Relaxed structures: P-31m CaSb2O6(10-11) on P42/mnm TiO2(101)

2 cells of CaSb2O6(10-11) on 3 of TiO2(101), with [1-210] along [10-1]; the film is strained by +3.9% and +1.9% in the plane and −2.4% along its normal. The learned potential PET-MAD placed the film on the substrate, for up to three pairs of terminations. DFT then relaxed up to 6 Å on each side of the interface, with the rest of the substrate held and the rest of the film rigid, and the same atoms of each slab alone.

The interface (12 Ca, 168 O, 24 Sb and 48 Ti atoms), relaxed in r2SCAN+rVV10:
252
Lattice="0 5.4581 0 -13.7624 0 0 0 0 51.84" pbc="T T F"
O -12.801 1.795 6.596
O -8.214 1.795 6.596
O -3.626 1.795 6.596
O -12.432 4.523 6.596
O -7.845 4.523 6.596
O -3.257 4.523 6.596
Ti -13.534 0.342 7.401
Ti -8.947 0.342 7.401
Ti -4.359 0.342 7.401
Ti -11.697 3.07 7.401
Ti -7.109 3.07 7.401
Ti -2.522 3.07 7.401
O -10.566 1.435 8.04
O -5.978 1.435 8.04
O -1.391 1.435 8.04
O -10.079 4.165 8.041
O -5.492 4.165 8.041
O -0.904 4.165 8.041
O -12.839 0.213 9.073
O -8.252 0.213 9.073
O -3.664 0.213 9.073
O -12.393 2.943 9.073
O -7.805 2.943 9.073
O -3.218 2.943 9.073
Ti -11.362 1.361 9.753
Ti -6.774 1.361 9.753
Ti -2.187 1.361 9.753
Ti -9.282 4.089 9.751
Ti -4.694 4.089 9.751
Ti -0.107 4.089 9.751
O -10.088 2.569 10.542
O -5.501 2.569 10.542
O -0.913 2.569 10.542
O -10.556 5.298 10.542
O -5.969 5.298 10.542
O -1.381 5.298 10.542
O -12.358 1.347 11.511
O -7.771 1.347 11.511
O -3.183 1.347 11.511
O -12.872 4.076 11.512
O -8.284 4.076 11.512
O -3.697 4.076 11.512
Ti -9.175 2.554 12.279
Ti -4.588 2.554 12.279
Ti 0 2.554 12.279
Ti -11.469 5.283 12.279
Ti -6.881 5.283 12.279
Ti -2.294 5.283 12.279
O -10.073 0.998 13.035
O -5.485 0.998 13.035
O -0.898 0.998 13.035
O -10.571 3.727 13.035
O -5.983 3.727 13.035
O -1.396 3.727 13.035
O -12.864 2.507 14.008
O -8.277 2.507 14.008
O -3.689 2.507 14.008
O -12.367 5.237 14.008
O -7.779 5.237 14.008
O -3.192 5.237 14.008
Ti -9.175 0.952 14.764
Ti -4.588 0.952 14.764
Ti 0 0.952 14.764
Ti -11.469 3.681 14.764
Ti -6.881 3.681 14.764
Ti -2.294 3.681 14.764
O -10.571 2.125 15.521
O -5.983 2.125 15.521
O -1.396 2.125 15.521
O -10.073 4.854 15.521
O -5.485 4.854 15.521
O -0.898 4.854 15.521
O -12.864 0.905 16.494
O -8.277 0.905 16.494
O -3.689 0.905 16.494
O -12.367 3.634 16.494
O -7.779 3.634 16.494
O -3.192 3.634 16.494
Ti -11.469 2.078 17.25
Ti -6.881 2.078 17.25
Ti -2.294 2.078 17.25
Ti -9.175 4.807 17.25
Ti -4.588 4.807 17.25
Ti 0 4.807 17.25
O -10.571 0.522 18.006
O -5.983 0.522 18.006
O -1.396 0.522 18.006
O -10.073 3.251 18.006
O -5.485 3.251 18.006
O -0.898 3.251 18.006
O -12.367 2.032 18.98
O -7.779 2.032 18.98
O -3.192 2.032 18.98
O -12.864 4.761 18.98
O -8.277 4.761 18.98
O -3.689 4.761 18.98
Ti -11.469 0.476 19.736
Ti -6.881 0.476 19.736
Ti -2.294 0.476 19.736
Ti -9.175 3.205 19.736
Ti -4.588 3.205 19.736
Ti 0 3.205 19.736
O -0.867 1.638 20.5
O -10.077 1.665 20.474
O -5.476 1.651 20.497
O -10.565 4.398 20.512
O -6.009 4.367 20.484
O -1.415 4.378 20.488
O -7.787 0.435 21.46
O -12.338 0.454 21.491
O -3.167 0.472 21.478
O -12.88 3.188 21.474
O -8.293 3.165 21.486
O -3.703 3.192 21.463
Ti -13.634 1.613 22.192
Ti -4.577 1.705 22.208
Ti -7.005 4.323 22.174
Ti -2.296 4.436 22.233
Ti -9.192 1.577 22.311
Ti -11.451 4.33 22.308
O -5.452 0.007 22.851
O -0.859 0.013 22.931
O -1.427 2.731 22.907
O -10.624 2.756 22.942
O -5.993 2.772 22.943
O -10.038 0.025 23.053
O -8.308 1.644 23.925
O -12.902 1.557 24.017
O -3.817 1.577 24.001
O -12.365 4.327 23.978
O -7.669 4.334 24.012
O -3.157 4.312 23.958
Ti -2.205 2.594 24.512
Ti -4.747 5.358 24.485
Ti -0.097 0.087 24.682
Ti -6.761 2.83 24.685
Ti -11.316 2.787 24.804
Ti -9.221 0.034 24.853
O -1.559 1.085 25.232
O -6.194 0.951 25.269
O -9.98 3.937 25.3
O -5.327 3.848 25.439
O -0.961 3.796 25.443
O -10.5 1.202 25.519
O -12.179 3.062 26.441
O -7.613 2.625 26.487
O -13.519 0.098 26.749
O -8.327 5.376 26.951
Sb -6.56 0.957 27.247
Sb -0.076 3.575 27.225
O -4.773 1.484 27.37
O -1.75 2.533 27.544
Ca -11.136 1.248 27.729
Ca -4.097 3.553 27.768
Sb -7.926 3.691 28.118
O -6.192 4.636 28.118
Sb -0.934 0.898 28.386
O -13.169 2.097 28.493
O -9.802 3.074 28.471
O -2.735 0.089 28.586
O -7.196 1.957 28.868
O -0.21 4.589 28.936
O -4.012 2.559 29.832
O -10.913 5.362 29.776
O -8.216 4.428 29.958
O -1.31 1.528 30.217
Sb -3.139 0.844 30.44
Sb -9.997 3.654 30.4
O -11.676 2.624 30.685
O -4.827 5.29 30.657
Ca -7.062 0.905 30.95
Ca -0.187 3.532 30.979
O -9.283 1.93 31.206
O -2.423 4.61 31.291
Sb -10.991 0.901 31.502
Sb -4.104 3.589 31.521
O -12.834 0.171 31.861
O -5.953 2.9 31.861
O -3.215 1.903 32.137
O -10.096 4.633 32.137
O -0.23 2.577 33.079
O -7.112 5.306 33.079
O -11.255 1.581 33.353
O -4.374 4.309 33.353
Sb -13.099 0.873 33.713
Sb -6.218 3.602 33.713
O -7.933 2.596 33.961
O -1.051 5.325 33.961
Ca -3.288 0.878 34.25
Ca -10.169 3.607 34.25
O -5.518 1.888 34.543
O -12.399 4.617 34.543
Sb -7.232 0.879 34.785
Sb -0.351 3.608 34.785
O -9.076 0.171 35.144
O -2.195 2.9 35.144
O -13.22 1.903 35.42
O -6.339 4.633 35.42
O -10.235 2.577 36.361
O -3.354 5.306 36.361
O -7.498 1.581 36.636
O -0.617 4.309 36.636
Sb -9.341 0.873 36.996
Sb -2.46 3.602 36.996
O -4.175 2.596 37.243
O -11.056 5.325 37.243
Ca -13.292 0.878 37.532
Ca -6.411 3.607 37.532
O -1.761 1.888 37.825
O -8.642 4.617 37.825
Sb -3.475 0.879 38.067
Sb -10.356 3.608 38.067
O -5.319 0.171 38.427
O -12.2 2.9 38.427
O -9.463 1.903 38.702
O -2.581 4.633 38.702
O -6.478 2.577 39.644
O -13.359 5.306 39.644
O -3.741 1.581 39.919
O -10.622 4.309 39.919
Sb -5.584 0.873 40.278
Sb -12.465 3.602 40.278
O -0.407 2.577 40.524
O -7.289 5.306 40.524
Ca -9.509 0.869 40.785
Ca -2.628 3.598 40.785
O -11.752 1.888 41.1
O -4.87 4.617 41.1
Sb -13.464 0.876 41.366
Sb -6.582 3.606 41.366
O -1.514 0.111 41.777
O -8.395 2.84 41.777
O -5.683 1.895 41.989
O -12.565 4.624 41.989
O -2.65 2.498 42.812
O -9.531 5.228 42.812
O -13.672 1.555 43.226
O -6.791 4.284 43.226
Sb -1.751 0.846 43.636
Sb -8.632 3.575 43.636
O -10.401 2.61 43.896
O -3.52 5.34 43.896
Ca -5.67 1.044 44.119
Ca -12.551 3.773 44.119
Sb -9.783 0.771 44.48
O -8.045 1.837 44.485
Sb -2.902 3.5 44.48
O -1.163 4.566 44.485
O -11.463 0.157 45.028
O -4.581 2.886 45.028
O -1.844 1.981 45.236
O -8.725 4.71 45.236

The strained slab of P-31m CaSb2O6(10-11) alone (12 Ca, 72 O and 24 Sb atoms), relaxed in r2SCAN+rVV10:
108
Lattice="0 5.4581 0 -13.7624 0 0 0 0 32" pbc="T T F"
O -7.872 2.504 6.676
O -0.991 5.233 6.675
O -5.146 1.585 6.874
O -12.027 4.314 6.874
Sb -6.821 0.983 7.424
O -1.668 2.642 7.41
Sb -13.702 3.712 7.424
O -8.55 5.371 7.41
Ca -10.931 0.709 7.769
Ca -4.049 3.438 7.769
O -13.08 1.877 8.014
O -6.199 4.605 8.013
Sb -1.078 0.912 8.268
Sb -7.96 3.641 8.268
O -2.922 0.218 8.671
O -9.804 2.947 8.671
O -7.061 1.98 9.088
O -0.179 4.709 9.089
O -4.024 2.594 9.906
O -10.906 5.323 9.906
O -1.313 1.638 10.121
O -8.195 4.367 10.122
Sb -3.129 0.883 10.53
Sb -10.01 3.611 10.53
O -11.72 2.599 10.792
O -4.838 5.328 10.792
Ca -7.09 0.888 11.115
Ca -0.209 3.617 11.115
O -9.306 1.91 11.37
O -2.426 4.639 11.37
Sb -11.009 0.89 11.611
Sb -4.128 3.619 11.611
O -12.845 0.174 11.971
O -5.963 2.903 11.971
O -3.226 1.906 12.247
O -10.107 4.635 12.247
O -0.241 2.579 13.188
O -7.122 5.308 13.188
O -11.266 1.583 13.463
O -4.385 4.312 13.463
Sb -13.11 0.875 13.822
Sb -6.228 3.604 13.822
O -7.943 2.598 14.07
O -1.062 5.327 14.07
Ca -3.298 0.881 14.359
Ca -10.18 3.61 14.359
O -5.529 1.89 14.652
O -12.41 4.619 14.652
Sb -7.243 0.881 14.894
Sb -0.362 3.61 14.894
O -9.087 0.174 15.254
O -2.206 2.903 15.254
O -13.231 1.906 15.529
O -6.35 4.635 15.529
O -10.246 2.579 16.471
O -3.365 5.308 16.471
O -7.509 1.583 16.746
O -0.628 4.312 16.746
Sb -9.352 0.875 17.105
Sb -2.471 3.604 17.105
O -4.186 2.598 17.353
O -11.067 5.327 17.353
Ca -13.303 0.881 17.642
Ca -6.422 3.61 17.642
O -1.772 1.89 17.935
O -8.653 4.619 17.935
Sb -3.486 0.881 18.177
Sb -10.367 3.61 18.177
O -5.33 0.174 18.536
O -12.211 2.903 18.536
O -9.473 1.906 18.812
O -2.592 4.635 18.812
O -6.489 2.579 19.754
O -13.37 5.308 19.754
O -3.751 1.583 20.028
O -10.633 4.312 20.028
Sb -5.595 0.875 20.388
Sb -12.476 3.604 20.388
O -0.418 2.58 20.634
O -7.299 5.309 20.634
Ca -9.52 0.872 20.895
Ca -2.639 3.6 20.895
O -11.762 1.891 21.21
O -4.881 4.62 21.21
Sb -13.474 0.879 21.476
Sb -6.593 3.608 21.476
O -1.525 0.113 21.887
O -8.406 2.842 21.887
O -5.694 1.897 22.099
O -12.575 4.627 22.099
O -2.661 2.501 22.921
O -9.542 5.23 22.921
O -13.683 1.557 23.335
O -6.801 4.287 23.335
Sb -1.761 0.848 23.745
Sb -8.643 3.577 23.745
O -10.412 2.613 24.006
O -3.531 5.342 24.006
Ca -5.681 1.046 24.228
Ca -12.562 3.775 24.228
Sb -9.794 0.773 24.589
O -8.056 1.839 24.594
Sb -2.913 3.502 24.589
O -1.174 4.568 24.594
O -11.473 0.16 25.137
O -4.592 2.889 25.137
O -1.855 1.983 25.346
O -8.736 4.712 25.346
